Relaxed point defects in Zr2IrRu3 (P63/mmc)

Each is one defect in a periodic cell, named by the atoms that it adds and removes. Nearby atoms may have rearranged, and its site needn't be the most stable one. Unless it was free, the lattice is the bulk crystal's, which may come from another functional.

One interstitial O atom (Ir2ORu6Zr4), relaxed in r2SCAN with the lattice free:
13
Lattice="2.6225 4.4945 -0.045 2.6225 -4.4945 0.045 0 0.0889 -8.7108" pbc="T T T"
Ir 2.622 -4.306 -8.658
Zr 2.622 -1.426 -7.941
Ru 2.622 3.011 -6.596
Ru 1.346 0.854 -6.535
Ru 3.897 0.854 -6.535
Zr 2.622 -1.461 -4.878
Ir 2.622 -4.44 -4.38
Zr 2.622 1.509 -3.786
Ru 1.238 -0.835 -2.307
Ru 4.006 -0.835 -2.307
Ru 2.622 -2.979 -2.173
O 2.622 -0.44 -0.929
Zr 2.622 1.568 -0.578
